Relaxed structures: P-3m1 MgCl2(0001) on P-3m1 Ag2BaS2(0001)

4 cells of MgCl2(0001) on 3 of Ag2BaS2(0001), with [2-1-10] along [1-100]; the film is strained by +4.3% and +4.3% in the plane and −2.7% along its normal. The learned potential PET-MAD placed the film on the substrate, for up to three pairs of terminations. DFT then relaxed up to 6 Å on each side of the interface, with the rest of the substrate held and the rest of the film rigid, and the same atoms of each slab alone.

The interface (24 Ag, 12 Ba, 32 Cl, 16 Mg and 24 S atoms), relaxed in r2SCAN+rVV10:
108
Lattice="0 7.5389 0 -6.5289 -3.7695 0 0 0 64" pbc="T T F"
Ag -6.527 1.256 7.488
Ag -2.175 1.256 7.488
Ag -4.351 5.025 7.488
S -6.527 -1.257 7.96
S -4.351 2.513 7.96
S -2.175 6.282 7.96
Ba -4.35 0 9.889
Ba -6.527 3.77 9.889
Ba -2.174 3.77 9.889
S -6.526 1.255 11.732
S -2.174 1.255 11.732
S -4.35 5.025 11.732
Ag -2.176 -1.256 12.617
Ag -4.353 2.513 12.617
Ag 0 2.513 12.617
Ag -4.353 -2.513 14.397
Ag -2.176 1.256 14.397
Ag 0 5.026 14.397
S -2.176 -1.256 15.265
S -4.353 2.513 15.265
S 0 2.513 15.265
Ba -4.353 0 17.108
Ba 0 0 17.108
Ba -2.176 3.769 17.108
S -4.353 -2.513 18.951
S -2.176 1.256 18.951
S 0 5.026 18.951
Ag -2.176 -1.256 19.82
Ag -4.353 2.513 19.82
Ag 0 2.513 19.82
Ag -4.353 -2.513 21.6
Ag -2.176 1.256 21.6
Ag 0 5.026 21.6
S -2.176 -1.256 22.468
S -4.353 2.513 22.468
S 0 2.513 22.468
Ba -4.353 0 24.311
Ba 0 0 24.311
Ba -2.176 3.769 24.311
S -4.353 -2.513 26.154
S -2.176 1.256 26.154
S 0 5.026 26.154
Ag -2.176 -1.256 27.022
Ag -4.353 2.513 27.022
Ag 0 2.513 27.022
Ag -4.353 -2.513 28.802
Ag -2.176 1.256 28.802
Ag 0 5.026 28.802
S -6.526 -1.259 29.67
S -2.176 -1.255 29.67
S -4.354 2.511 29.67
Ba -4.352 0 31.518
Ba -6.528 3.768 31.518
Ba -2.175 3.768 31.51
S -2.176 1.265 33.436
S -4.342 5.02 33.433
S -0.007 5.019 33.437
Ag -4.35 2.515 33.957
Ag -0.001 2.511 33.955
Ag -2.174 6.279 33.957
Cl -2.111 3.748 36.825
Cl -5.406 -1.895 36.854
Cl -2.105 -0.055 36.851
Cl -5.349 1.882 36.851
Mg -6.47 -0.021 38.157
Mg -3.193 1.866 38.154
Mg -6.463 3.747 38.17
Mg -3.198 5.625 38.157
Cl -4.286 -0.021 39.469
Cl -1.038 1.858 39.477
Cl -4.282 3.761 39.476
Cl -1.012 5.62 39.476
Cl -5.372 -1.912 42.522
Cl -2.107 -0.027 42.522
Cl -5.372 1.858 42.522
Cl -2.107 3.743 42.522
Mg -6.46 -0.027 43.83
Mg -3.196 1.857 43.83
Mg -6.46 3.742 43.83
Mg -3.196 5.627 43.83
Cl -4.284 -0.027 45.137
Cl -1.02 1.857 45.137
Cl -4.284 3.742 45.137
Cl -1.02 5.627 45.137
Cl -5.372 -1.912 48.206
Cl -2.107 -0.027 48.206
Cl -5.372 1.858 48.206
Cl -2.107 3.743 48.206
Mg -6.46 -0.027 49.514
Mg -3.196 1.857 49.514
Mg -6.46 3.742 49.514
Mg -3.196 5.627 49.514
Cl -4.284 -0.027 50.821
Cl -1.02 1.857 50.821
Cl -4.284 3.742 50.821
Cl -1.02 5.627 50.821
Cl -5.378 -1.914 53.897
Cl -2.114 -0.029 53.897
Cl -5.378 1.856 53.897
Cl -2.114 3.741 53.897
Mg -6.469 -0.03 55.205
Mg -3.204 1.855 55.205
Mg -6.469 3.74 55.205
Mg -3.204 5.624 55.205
Cl -4.289 -0.028 56.523
Cl -1.025 1.857 56.523
Cl -4.289 3.741 56.523
Cl -1.025 5.626 56.523

The strained slab of P-3m1 MgCl2(0001) alone (32 Cl and 16 Mg atoms), relaxed in r2SCAN+rVV10:
48
Lattice="0 7.5389 0 -6.5289 -3.7695 0 0 0 33.6" pbc="T T F"
Cl -5.369 -1.915 6.953
Cl -2.105 -0.03 6.952
Cl -5.369 1.852 6.954
Cl -2.105 3.739 6.953
Mg -6.457 -0.03 8.271
Mg -3.193 1.856 8.272
Mg -6.458 3.741 8.27
Mg -3.192 5.626 8.271
Cl -4.281 -0.031 9.579
Cl -1.016 1.854 9.579
Cl -4.281 3.74 9.578
Cl -1.016 5.624 9.579
Cl -5.366 -1.918 12.646
Cl -2.102 -0.033 12.646
Cl -5.366 1.851 12.646
Cl -2.102 3.736 12.646
Mg -6.454 -0.034 13.955
Mg -3.19 1.851 13.955
Mg -6.454 3.736 13.955
Mg -3.19 5.62 13.955
Cl -4.278 -0.034 15.261
Cl -1.014 1.851 15.261
Cl -4.278 3.736 15.261
Cl -1.014 5.62 15.261
Cl -5.366 -1.918 18.331
Cl -2.102 -0.033 18.331
Cl -5.366 1.851 18.331
Cl -2.102 3.736 18.331
Mg -6.454 -0.034 19.639
Mg -3.19 1.851 19.639
Mg -6.454 3.736 19.639
Mg -3.19 5.62 19.639
Cl -4.278 -0.034 20.946
Cl -1.014 1.851 20.946
Cl -4.278 3.736 20.946
Cl -1.014 5.62 20.946
Cl -5.372 -1.92 24.022
Cl -2.108 -0.035 24.022
Cl -5.372 1.85 24.022
Cl -2.108 3.734 24.022
Mg -6.463 -0.036 25.33
Mg -3.198 1.848 25.33
Mg -6.463 3.733 25.33
Mg -3.198 5.618 25.33
Cl -4.283 -0.035 26.648
Cl -1.019 1.85 26.648
Cl -4.283 3.735 26.648
Cl -1.019 5.62 26.648
